Relaxed structures from a DFT study of these cases:
- bis(tert-butylimido)bis(dimethylamido)molybdenum adsorbed on a full inhibitor layer of aniline (bound by aniline → C6H6N* + ½ H2; 2.6 per nm²) on bare Mo(110)
- the reaction [C6H5N]H* + Mo(NtBu)2(NMe2)2 → [C6H5N]Mo(NtBu)2(NMe2)* + HNMe2 (Mo(NtBu)2(NMe2)2 = bis(tert-butylimido)bis(dimethylamido)molybdenum) at a full inhibitor layer of aniline (bound by aniline → C6H6N* + ½ H2; 2.6 per nm²) on bare Mo(110)
- the reaction Mo(NtBu)2(NMe2)2 → Mo(NtBu)2(NMe2)* + NMe2* (Mo(NtBu)2(NMe2)2 = bis(tert-butylimido)bis(dimethylamido)molybdenum) at a full inhibitor layer of aniline (bound by aniline → C6H6N* + ½ H2; 2.6 per nm²) on bare Mo(110)
- the reaction Mo(NtBu)2(NMe2)2 → Mo(NtBu)(NMe2)2* + NtBu* (Mo(NtBu)2(NMe2)2 = bis(tert-butylimido)bis(dimethylamido)molybdenum) at a full inhibitor layer of aniline (bound by aniline → C6H6N* + ½ H2; 2.6 per nm²) on bare Mo(110)
- bis(tert-butylimido)bis(dimethylamido)molybdenum adsorbed on a full inhibitor layer of aniline (bound by aniline → C6H6N* + ½ H2; 2.6 per nm²), less one molecule per cell, on bare Mo(110)
- the reaction [C6H6N]* + Mo(NtBu)2(NMe2)2 → NMe2* + [C6H6N]Mo(NtBu)2(NMe2)* (Mo(NtBu)2(NMe2)2 = bis(tert-butylimido)bis(dimethylamido)molybdenum) at a full inhibitor layer of aniline (bound by aniline → C6H6N* + ½ H2; 2.6 per nm²), less one molecule per cell, on bare Mo(110)
- the reaction Mo(NtBu)2(NMe2)2 → Mo(NtBu)2(NMe2)* + NMe2* (Mo(NtBu)2(NMe2)2 = bis(tert-butylimido)bis(dimethylamido)molybdenum) at a full inhibitor layer of aniline (bound by aniline → C6H6N* + ½ H2; 2.6 per nm²), less one molecule per cell, on bare Mo(110)
- the reaction Mo(NtBu)2(NMe2)2 → Mo(NtBu)(NMe2)2* + NtBu* (Mo(NtBu)2(NMe2)2 = bis(tert-butylimido)bis(dimethylamido)molybdenum) at a full inhibitor layer of aniline (bound by aniline → C6H6N* + ½ H2; 2.6 per nm²), less one molecule per cell, on bare Mo(110)

They can include metastable forms and reference structures, such as a clean host or a free molecule. Learned potentials proposed many of the starting structures, and made any amorphous part.

A slab (C36H54Mo89N8), relaxed in r2SCAN+rVV10 with the first 44 atoms held:
187
Lattice="12.9631 0 0 -6.1003 11.8623 0 0 0 30" pbc="T T F"
Mo 6.482 0 6
Mo 9.15 0.539 6
Mo 11.819 1.078 6
Mo 1.525 1.618 6
Mo 4.194 2.157 6
Mo 6.863 2.696 6
Mo 9.532 3.235 6
Mo -0.762 3.774 6
Mo 1.906 4.314 6
Mo 4.575 4.853 6
Mo 7.244 5.392 6
Mo -3.05 5.931 6
Mo -0.381 6.47 6
Mo 2.288 7.01 6
Mo 4.957 7.549 6
Mo 7.625 8.088 6
Mo -2.669 8.627 6
Mo 0 9.166 6
Mo 2.669 9.706 6
Mo 5.338 10.245 6
Mo -4.957 10.784 6
Mo -2.288 11.323 6
Mo 0 0 8.223
Mo 2.669 0.539 8.223
Mo 5.338 1.078 8.223
Mo 8.007 1.618 8.223
Mo 10.676 2.157 8.223
Mo 0.381 2.696 8.223
Mo 3.05 3.235 8.223
Mo 5.719 3.774 8.223
Mo 8.388 4.314 8.223
Mo -1.906 4.853 8.223
Mo 0.763 5.392 8.223
Mo 3.431 5.931 8.223
Mo 6.1 6.47 8.223
Mo 8.769 7.01 8.223
Mo -1.525 7.549 8.223
Mo 1.144 8.088 8.223
Mo 3.813 8.627 8.223
Mo 6.482 9.166 8.223
Mo -3.813 9.706 8.223
Mo -1.144 10.245 8.223
Mo 1.525 10.784 8.223
Mo 4.194 11.323 8.223
Mo 11.821 1.064 10.438
Mo 1.517 1.598 10.377
Mo 6.867 2.681 10.44
Mo 9.538 3.233 10.438
Mo 4.587 4.856 10.43
Mo 2.29 6.995 10.439
Mo 4.946 7.53 10.379
Mo -2.664 8.611 10.441
Mo 0.005 9.164 10.439
Mo -4.944 10.786 10.428
Mo 6.475 0.043 10.464
Mo 9.174 0.539 10.516
Mo 4.187 2.156 10.477
Mo -0.791 3.801 10.458
Mo 1.916 4.31 10.473
Mo 7.232 5.409 10.455
Mo -3.056 5.974 10.464
Mo -0.359 6.469 10.518
Mo 7.619 8.088 10.475
Mo 2.641 9.731 10.457
Mo 5.347 10.24 10.472
Mo -2.298 11.339 10.457
Mo 0.495 2.655 12.539
Mo 8.464 4.296 12.53
Mo 3.929 8.589 12.547
Mo -1.07 10.225 12.533
Mo 2.711 0.548 12.609
Mo 3.029 3.254 12.575
Mo 5.64 3.765 12.633
Mo -1.854 4.831 12.614
Mo 3.437 5.921 12.641
Mo 6.142 6.48 12.606
Mo 6.463 9.183 12.573
Mo -3.889 9.697 12.631
Mo 1.574 10.764 12.604
Mo -6.094 11.849 12.636
Mo 7.985 1.696 12.742
Mo 10.758 2.138 12.711
Mo -1.551 7.626 12.743
Mo 1.223 8.07 12.706
Mo 5.331 1.031 12.797
Mo 0.704 5.443 12.761
Mo 8.763 6.96 12.789
Mo 4.137 11.373 12.755
N 7.364 5.884 14.332
N -2.174 11.818 14.343
N -0.705 4.607 14.409
N 2.727 10.542 14.396
C 7.085 4.463 14.47
C -2.455 10.397 14.482
C -0.634 3.181 14.568
C 2.793 9.116 14.566
C 0.791 1.142 14.708
C 0.688 2.598 14.701
C 8.176 3.515 14.678
C 4.21 7.079 14.728
C 4.111 8.534 14.717
C -1.369 9.445 14.691
C 11.29 0.928 14.78
C 6.563 1.629 14.847
C 5.478 2.602 14.814
C 5.751 4.016 14.796
C 1.744 6.868 14.777
C -2.979 7.558 14.847
C 1.614 8.314 14.845
C -4.064 8.533 14.799
C -3.791 9.948 14.795
C 12.605 0.302 14.853
C 7.921 2.114 14.935
C 11.155 2.373 14.853
C 3.059 6.242 14.863
C -1.624 8.044 14.943
H -0.437 9.873 15.044
H 1.744 0.755 15.055
H 9.099 3.944 15.051
H 5.162 6.688 15.075
H 10.486 0.352 15.232
H 4.521 2.325 15.249
H 1.47 3.188 15.174
H 0.93 6.301 15.221
H 7.42 6.34 15.247
H 7.935 8.257 15.217
H 4.886 9.127 15.2
H 3.946 0.419 15.256
H 6.37 0.67 15.317
H 5.051 4.696 15.257
H -0.929 5.105 15.275
H -3.173 6.603 15.327
H -4.496 10.626 15.251
H 2.511 11.056 15.251
H 3.141 5.308 15.411
H 0.812 8.751 15.423
H 6.59 11.234 15.406
H 8.628 1.566 15.546
H 10.367 2.807 15.453
H -0.92 7.479 15.542
H 1.261 4.991 16.88
H 7.081 5.192 17.08
H 9.782 0.887 17.259
H 0.221 3.603 17.264
H 0.536 7.217 17.389
H 8.089 7.364 17.371
H 7.995 3.733 17.491
H 12.252 1.196 17.55
C 0.548 4.583 17.609
C 7.783 4.755 17.802
N -0.593 5.475 17.754
N 9.007 5.534 17.86
C -0.159 6.81 18.136
C 8.732 6.929 18.149
H -3.312 7.519 18.163
H -1.006 7.495 18.205
C 9.622 0.922 18.337
H 8.644 1.365 18.532
N 10.664 3.091 18.476
C 12.102 1.161 18.632
H 1.09 4.46 18.56
Mo -2.267 4.837 18.627
H 3.528 11.762 18.724
H 7.271 4.732 18.777
H 12.168 0.121 18.96
C 10.733 1.747 18.998
H -0.065 1.731 19.114
H 0.358 6.803 19.108
H 8.224 7.055 19.117
N -2.173 5.382 20.289
C 10.545 1.757 20.515
H 9.566 2.167 20.771
H 10.617 0.744 20.915
H 11.309 2.377 20.984
H -1.331 7.715 21.253
H -3.092 7.622 21.402
C -2.079 5.725 21.68
H 0.087 5.654 21.679
C -2.149 7.253 21.808
H 8.767 5.427 22.029
H -0.682 4.133 22.152
C -0.744 5.219 22.237
H 9.761 4 22.362
C 9.718 5.086 22.442
H -2.076 7.555 22.855
H -0.639 5.492 23.29
H 9.758 5.36 23.499

A slab (C36H54Mo89N8), relaxed in r2SCAN+rVV10 with the first 44 atoms held:
187
Lattice="12.9631 0 0 -6.1003 11.8623 0 0 0 30" pbc="T T F"
Mo 6.482 0 6
Mo 9.15 0.539 6
Mo 11.819 1.078 6
Mo 1.525 1.618 6
Mo 4.194 2.157 6
Mo 6.863 2.696 6
Mo 9.532 3.235 6
Mo -0.762 3.774 6
Mo 1.906 4.314 6
Mo 4.575 4.853 6
Mo 7.244 5.392 6
Mo -3.05 5.931 6
Mo -0.381 6.47 6
Mo 2.288 7.01 6
Mo 4.957 7.549 6
Mo 7.625 8.088 6
Mo -2.669 8.627 6
Mo 0 9.166 6
Mo 2.669 9.706 6
Mo 5.338 10.245 6
Mo -4.957 10.784 6
Mo -2.288 11.323 6
Mo 0 0 8.223
Mo 2.669 0.539 8.223
Mo 5.338 1.078 8.223
Mo 8.007 1.618 8.223
Mo 10.676 2.157 8.223
Mo 0.381 2.696 8.223
Mo 3.05 3.235 8.223
Mo 5.719 3.774 8.223
Mo 8.388 4.314 8.223
Mo -1.906 4.853 8.223
Mo 0.763 5.392 8.223
Mo 3.431 5.931 8.223
Mo 6.1 6.47 8.223
Mo 8.769 7.01 8.223
Mo -1.525 7.549 8.223
Mo 1.144 8.088 8.223
Mo 3.813 8.627 8.223
Mo 6.482 9.166 8.223
Mo -3.813 9.706 8.223
Mo -1.144 10.245 8.223
Mo 1.525 10.784 8.223
Mo 4.194 11.323 8.223
Mo 11.821 1.064 10.438
Mo 1.516 1.598 10.377
Mo 6.867 2.681 10.44
Mo 9.537 3.234 10.439
Mo 4.587 4.856 10.431
Mo 2.29 6.995 10.439
Mo 4.946 7.53 10.379
Mo -2.664 8.612 10.439
Mo 0.005 9.165 10.438
Mo -4.944 10.787 10.429
Mo 6.475 0.043 10.463
Mo 9.173 0.539 10.516
Mo 4.186 2.156 10.476
Mo -0.792 3.801 10.458
Mo 1.916 4.31 10.472
Mo 7.233 5.408 10.457
Mo -3.057 5.974 10.463
Mo -0.359 6.47 10.517
Mo 7.618 8.087 10.475
Mo 2.64 9.731 10.457
Mo 5.347 10.24 10.472
Mo -2.298 11.339 10.457
Mo 0.495 2.656 12.538
Mo 8.462 4.296 12.535
Mo 3.929 8.59 12.546
Mo -1.069 10.225 12.534
Mo 2.71 0.549 12.608
Mo 3.028 3.253 12.575
Mo 5.64 3.762 12.632
Mo -1.853 4.832 12.614
Mo 3.437 5.922 12.643
Mo 6.14 6.482 12.607
Mo 6.462 9.182 12.574
Mo -3.89 9.695 12.631
Mo 1.574 10.764 12.606
Mo -6.094 11.85 12.639
Mo 7.984 1.696 12.74
Mo 10.758 2.138 12.711
Mo -1.551 7.626 12.74
Mo 1.223 8.069 12.708
Mo 5.33 1.03 12.795
Mo 0.704 5.443 12.76
Mo 8.764 6.961 12.785
Mo 4.137 11.374 12.755
N 7.364 5.876 14.329
N -2.174 11.814 14.341
N -0.705 4.606 14.406
N 2.726 10.542 14.398
C 7.084 4.456 14.472
C -2.455 10.393 14.481
C -0.636 3.179 14.564
C 2.792 9.115 14.565
C 0.789 1.142 14.716
C 0.687 2.597 14.698
C 8.173 3.51 14.684
C 4.212 7.08 14.726
C 4.113 8.535 14.713
C -1.37 9.442 14.691
C 11.288 0.926 14.776
C 6.56 1.625 14.846
C 5.475 2.597 14.813
C 5.748 4.011 14.794
C 1.747 6.865 14.775
C -2.98 7.555 14.847
C 1.615 8.311 14.846
C -4.064 8.529 14.798
C -3.791 9.945 14.794
C 12.606 0.302 14.858
C 7.918 2.109 14.933
C 11.153 2.372 14.852
C 3.064 6.24 14.863
C -1.625 8.041 14.94
H -0.438 9.869 15.044
H 1.742 0.755 15.064
H 9.096 3.938 15.061
H 5.165 6.69 15.072
H 10.486 0.35 15.231
H 4.517 2.32 15.246
H 1.465 3.189 15.175
H 0.935 6.296 15.22
H 7.443 6.328 15.244
H 7.935 8.252 15.214
H 4.885 9.128 15.2
H 3.955 0.414 15.253
H 6.366 0.665 15.315
H 5.047 4.693 15.251
H -0.92 5.104 15.274
H -3.172 6.598 15.326
H -4.495 10.622 15.253
H 2.512 11.053 15.255
H 3.148 5.307 15.412
H 0.816 8.746 15.43
H 6.589 11.233 15.41
H 8.627 1.556 15.536
H 10.367 2.804 15.456
H -0.918 7.473 15.531
H 1.192 5.003 16.895
H 6.957 5.175 17.097
H 9.71 0.867 17.255
H 0.152 3.609 17.256
H 7.959 7.342 17.345
H 0.448 7.22 17.372
H 12.181 1.209 17.525
H 7.887 3.717 17.478
C 0.464 4.591 17.607
N -0.685 5.477 17.724
C 7.679 4.736 17.799
N 8.9 5.522 17.828
C -0.262 6.816 18.107
C 8.621 6.917 18.113
H -3.427 7.515 18.104
H -1.111 7.501 18.153
C 9.56 0.906 18.335
N 10.581 3.09 18.448
H 8.578 1.337 18.536
C 12.038 1.176 18.607
H 0.986 4.474 18.57
Mo -2.365 4.837 18.589
H 3.484 11.748 18.726
H 7.192 4.707 18.786
H 12.116 0.138 18.938
C 10.665 1.75 18.98
H -0.131 1.755 19.082
H 0.235 6.816 19.09
H 8.131 7.047 19.09
N -2.277 5.391 20.247
C 10.487 1.771 20.498
H 9.505 2.17 20.757
H 10.576 0.762 20.906
H 11.246 2.405 20.957
H -1.492 7.754 21.186
H -3.253 7.628 21.321
C -2.205 5.755 21.634
H -0.038 5.735 21.662
C -2.306 7.282 21.74
H 8.645 5.412 21.958
H -0.778 4.199 22.136
C -0.865 5.284 22.212
H 9.668 4.017 22.335
C 9.597 5.103 22.393
H -2.248 7.6 22.783
H -0.782 5.567 23.263
H 9.614 5.399 23.444

A slab (C36H54Mo89N8), relaxed in r2SCAN+rVV10 with the first 44 atoms held:
187
Lattice="12.9631 0 0 -6.1003 11.8623 0 0 0 30" pbc="T T F"
Mo 6.482 0 6
Mo 9.15 0.539 6
Mo 11.819 1.078 6
Mo 1.525 1.618 6
Mo 4.194 2.157 6
Mo 6.863 2.696 6
Mo 9.532 3.235 6
Mo -0.762 3.774 6
Mo 1.906 4.314 6
Mo 4.575 4.853 6
Mo 7.244 5.392 6
Mo -3.05 5.931 6
Mo -0.381 6.47 6
Mo 2.288 7.01 6
Mo 4.957 7.549 6
Mo 7.625 8.088 6
Mo -2.669 8.627 6
Mo 0 9.166 6
Mo 2.669 9.706 6
Mo 5.338 10.245 6
Mo -4.957 10.784 6
Mo -2.288 11.323 6
Mo 0 0 8.223
Mo 2.669 0.539 8.223
Mo 5.338 1.078 8.223
Mo 8.007 1.618 8.223
Mo 10.676 2.157 8.223
Mo 0.381 2.696 8.223
Mo 3.05 3.235 8.223
Mo 5.719 3.774 8.223
Mo 8.388 4.314 8.223
Mo -1.906 4.853 8.223
Mo 0.763 5.392 8.223
Mo 3.431 5.931 8.223
Mo 6.1 6.47 8.223
Mo 8.769 7.01 8.223
Mo -1.525 7.549 8.223
Mo 1.144 8.088 8.223
Mo 3.813 8.627 8.223
Mo 6.482 9.166 8.223
Mo -3.813 9.706 8.223
Mo -1.144 10.245 8.223
Mo 1.525 10.784 8.223
Mo 4.194 11.323 8.223
Mo 6.467 0.036 10.449
Mo 11.822 1.078 10.446
Mo 1.5 1.605 10.393
Mo 6.872 2.684 10.44
Mo 4.6 4.857 10.42
Mo 2.31 6.997 10.403
Mo 4.956 7.535 10.376
Mo -2.667 8.608 10.432
Mo 0.003 9.16 10.426
Mo 2.641 9.728 10.441
Mo -4.944 10.797 10.433
Mo 9.167 0.538 10.5
Mo 4.174 2.151 10.464
Mo 9.55 3.255 10.471
Mo -0.788 3.788 10.477
Mo 1.905 4.302 10.465
Mo 7.237 5.402 10.463
Mo -3.053 5.957 10.502
Mo -0.381 6.45 10.511
Mo 7.621 8.09 10.47
Mo 5.353 10.251 10.478
Mo -2.306 11.336 10.451
Mo 3.023 3.236 12.548
Mo 3.943 8.591 12.546
Mo -1.072 10.21 12.521
Mo 2.692 0.553 12.614
Mo 0.481 2.696 12.647
Mo 5.623 3.733 12.607
Mo 8.416 4.322 12.588
Mo 0.771 5.455 12.596
Mo 3.487 5.92 12.626
Mo 6.15 6.482 12.615
Mo 6.485 9.18 12.571
Mo -3.88 9.702 12.622
Mo 1.554 10.755 12.59
Mo 12.942 0.031 12.684
Mo 7.965 1.667 12.727
Mo 10.717 2.149 12.671
Mo 8.801 6.959 12.721
Mo -1.539 7.578 12.738
Mo 1.248 8.078 12.658
Mo 4.114 11.315 12.715
Mo 5.305 1.017 12.781
Mo -1.765 4.81 12.994
N 7.425 5.715 14.288
N -2.199 11.81 14.338
N 2.668 10.466 14.383
C 7.074 4.319 14.468
C 2.756 9.035 14.533
C -2.439 10.386 14.484
C 11.326 0.671 14.637
C 1.771 6.758 14.603
C 8.134 3.329 14.656
C 4.223 7.032 14.747
C 4.084 8.482 14.723
C -1.345 9.445 14.688
C 0.704 1.322 14.824
C 6.421 1.539 14.841
C 10.917 2.055 14.819
C 5.381 2.554 14.793
C 0.335 2.725 14.824
C -1.074 3.126 14.785
C 5.719 3.955 14.774
C 3.091 6.161 14.816
C -2.956 7.546 14.776
C 1.582 8.203 14.774
C -4.047 8.519 14.773
C -3.769 9.928 14.794
C 12.699 0.273 14.876
C 7.802 1.948 14.912
H 0.919 6.151 14.926
C -1.601 8.037 14.908
H 9.079 3.714 15.023
N -1.518 4.445 15.002
H -0.409 9.865 15.041
H 4.487 11.792 14.959
H 1.718 1.094 15.142
H 5.176 6.665 15.122
H 3.95 0.41 15.25
H 4.403 2.321 15.208
H 1.084 3.429 15.168
H 5.056 4.673 15.23
H 7.828 6.085 15.15
H -3.135 6.571 15.218
H 7.953 8.221 15.179
H 4.837 9.096 15.215
H -4.471 10.618 15.234
H 6.189 0.587 15.307
H 2.487 10.971 15.252
H 10.036 2.257 15.399
H 3.159 5.223 15.36
H 0.795 8.584 15.411
H 6.791 11.225 15.433
H 8.471 1.341 15.508
H -0.906 7.446 15.493
H 0.496 4.844 16.142
H 10.055 0.543 17.041
H 7.824 6.883 17.115
H 0.268 7.042 17.125
H 8.185 3.302 17.23
H 7.055 4.656 17.169
N 0.41 4.934 17.151
N 9.093 5.199 17.178
H 1.928 6.419 17.234
H -3.424 7.265 17.314
H 0.958 2.921 17.396
Mo -1.931 4.676 17.357
H -0.471 0.935 17.6
H 2.295 4.078 17.633
C 8.015 4.315 17.582
C 0.894 6.263 17.554
C 8.763 6.551 17.586
N 10.881 2.994 17.769
C 1.225 3.895 17.796
C 9.753 0.868 18.038
H 8.774 1.344 17.976
C 12.163 1.128 18.624
C 10.799 1.828 18.621
H 0.83 6.337 18.635
H 7.912 4.3 18.681
H 8.61 6.607 18.674
H 3.569 11.85 18.68
H 1.027 3.91 18.868
N -1.689 5.581 18.854
H -0.053 1.739 19.13
H 12.082 0.175 19.15
H -0.52 7.933 19.507
H -2.278 8.104 19.536
C 10.4 2.226 20.04
H 9.42 2.707 20.038
C -1.424 7.674 20.06
C -1.586 6.151 20.172
H 11.127 2.922 20.456
H 0.56 5.813 20.471
H 9.232 6.3 20.52
H 10.354 1.341 20.68
C -0.391 5.555 20.937
H -0.467 4.468 20.981
H 9.94 4.769 21.044
C -2.857 5.843 20.982
H -1.362 8.125 21.053
H -0.376 5.941 21.959
H -2.757 6.24 21.995

A slab (C34H47Mo89N7), relaxed in r2SCAN+rVV10 with the first 44 atoms held:
177
Lattice="12.9631 0 0 -6.1003 11.8623 0 0 0 30" pbc="T T F"
Mo 6.482 0 6
Mo 9.15 0.539 6
Mo 11.819 1.078 6
Mo 1.525 1.618 6
Mo 4.194 2.157 6
Mo 6.863 2.696 6
Mo 9.532 3.235 6
Mo -0.762 3.774 6
Mo 1.906 4.314 6
Mo 4.575 4.853 6
Mo 7.244 5.392 6
Mo -3.05 5.931 6
Mo -0.381 6.47 6
Mo 2.288 7.01 6
Mo 4.957 7.549 6
Mo 7.625 8.088 6
Mo -2.669 8.627 6
Mo 0 9.166 6
Mo 2.669 9.706 6
Mo 5.338 10.245 6
Mo -4.957 10.784 6
Mo -2.288 11.323 6
Mo 0 0 8.223
Mo 2.669 0.539 8.223
Mo 5.338 1.078 8.223
Mo 8.007 1.618 8.223
Mo 10.676 2.157 8.223
Mo 0.381 2.696 8.223
Mo 3.05 3.235 8.223
Mo 5.719 3.774 8.223
Mo 8.388 4.314 8.223
Mo -1.906 4.853 8.223
Mo 0.763 5.392 8.223
Mo 3.431 5.931 8.223
Mo 6.1 6.47 8.223
Mo 8.769 7.01 8.223
Mo -1.525 7.549 8.223
Mo 1.144 8.088 8.223
Mo 3.813 8.627 8.223
Mo 6.482 9.166 8.223
Mo -3.813 9.706 8.223
Mo -1.144 10.245 8.223
Mo 1.525 10.784 8.223
Mo 4.194 11.323 8.223
Mo 11.821 1.075 10.436
Mo 1.504 1.606 10.387
Mo 6.87 2.684 10.441
Mo 4.6 4.859 10.422
Mo 2.302 6.995 10.414
Mo 4.952 7.536 10.378
Mo -2.668 8.605 10.438
Mo 0.002 9.157 10.429
Mo 2.636 9.725 10.443
Mo -4.944 10.796 10.432
Mo 6.468 0.04 10.452
Mo 9.161 0.535 10.5
Mo 4.18 2.155 10.468
Mo 9.547 3.25 10.464
Mo -0.787 3.791 10.471
Mo 1.91 4.302 10.468
Mo 7.239 5.409 10.461
Mo -3.047 5.963 10.492
Mo -0.371 6.452 10.507
Mo 7.623 8.089 10.474
Mo 5.349 10.246 10.475
Mo -2.304 11.339 10.45
Mo -1.079 10.224 12.52
Mo 2.696 0.564 12.608
Mo 0.487 2.693 12.632
Mo 3.035 3.245 12.555
Mo 5.642 3.759 12.619
Mo 8.452 4.306 12.553
Mo 0.777 5.459 12.634
Mo 3.479 5.926 12.627
Mo 6.151 6.482 12.617
Mo 3.933 8.586 12.551
Mo 6.477 9.179 12.571
Mo -3.885 9.714 12.621
Mo 1.546 10.76 12.591
Mo 12.946 0.024 12.668
Mo 7.964 1.68 12.744
Mo 10.724 2.124 12.663
Mo -1.55 7.589 12.742
Mo 1.236 8.07 12.67
Mo 4.109 11.317 12.717
Mo 5.311 1.03 12.79
Mo -1.784 4.826 12.836
Mo 8.779 6.955 12.767
N 7.394 5.823 14.327
N -2.19 11.858 14.338
N 2.661 10.481 14.381
C 7.082 4.406 14.475
C 2.738 9.052 14.543
C -2.444 10.436 14.476
C 11.319 0.677 14.648
C 0.727 1.295 14.745
C -1.014 3.094 14.672
C 8.147 3.415 14.659
C 1.718 6.783 14.712
C 4.064 8.492 14.726
C -1.358 9.494 14.694
C 12.695 0.263 14.845
C 6.458 1.598 14.845
C 10.943 2.07 14.801
C 5.409 2.605 14.804
C 0.395 2.717 14.787
C 5.737 4.006 14.793
C 3.045 6.188 14.846
C 4.185 7.041 14.756
C -2.975 7.608 14.789
C 1.566 8.23 14.798
C -4.062 8.583 14.787
C -3.779 9.989 14.789
C 7.831 2.028 14.93
N -1.406 4.442 14.865
C -1.616 8.09 14.917
H 9.103 3.801 15.004
H 4.478 11.82 15.006
H 1.728 1.048 15.09
H 0.896 6.203 15.142
H 5.137 6.666 15.121
H -0.426 9.918 15.056
H 3.922 0.459 15.25
H 4.436 2.365 15.224
H 5.055 4.713 15.236
H 7.548 6.26 15.239
H 7.941 8.294 15.208
H 4.818 9.099 15.222
H -4.472 10.686 15.23
H 2.483 10.993 15.246
H 6.235 0.648 15.32
H 1.044 3.392 15.339
H -3.177 6.651 15.258
H 10.086 2.321 15.402
H 3.126 5.236 15.36
H 0.751 8.648 15.367
H 6.781 11.231 15.431
H 8.501 1.439 15.547
H -0.939 7.519 15.543
Mo -1.649 4.843 16.836
H 10.593 0.866 17.34
H 0.11 1.222 17.292
H 7.497 4.958 17.339
H 1.652 7.79 17.289
H 8.636 3.609 17.374
N 9.532 5.517 17.373
N -0.518 6.074 17.421
H 8.325 7.238 17.479
H -2.895 7.54 17.576
N -1.473 3.344 17.705
H 2.052 5.371 17.683
C 8.458 4.614 17.751
C 9.277 6.855 17.874
H 0.19 8.576 17.91
C 0.982 7.86 18.145
C 0.081 1.587 18.318
C 10.567 1.218 18.373
H 0.89 2.306 18.452
C 0.38 6.491 18.479
H 9.591 1.668 18.568
C 11.688 2.24 18.609
C 1.504 5.461 18.624
H 8.351 4.568 18.846
H 1.089 4.486 18.88
H 10.693 0.36 19.038
H 0.245 0.747 18.997
H 9.197 6.854 18.972
H 1.548 8.238 19
H 2.204 5.765 19.407
H -1.194 7.361 19.688
C -0.42 6.597 19.784
H -0.904 5.646 20.01
C -1.326 2.739 20.056
H 10.697 3.261 20.244
H -0.502 3.425 20.254
H 0.235 6.87 20.615
H 11.715 1.898 20.748
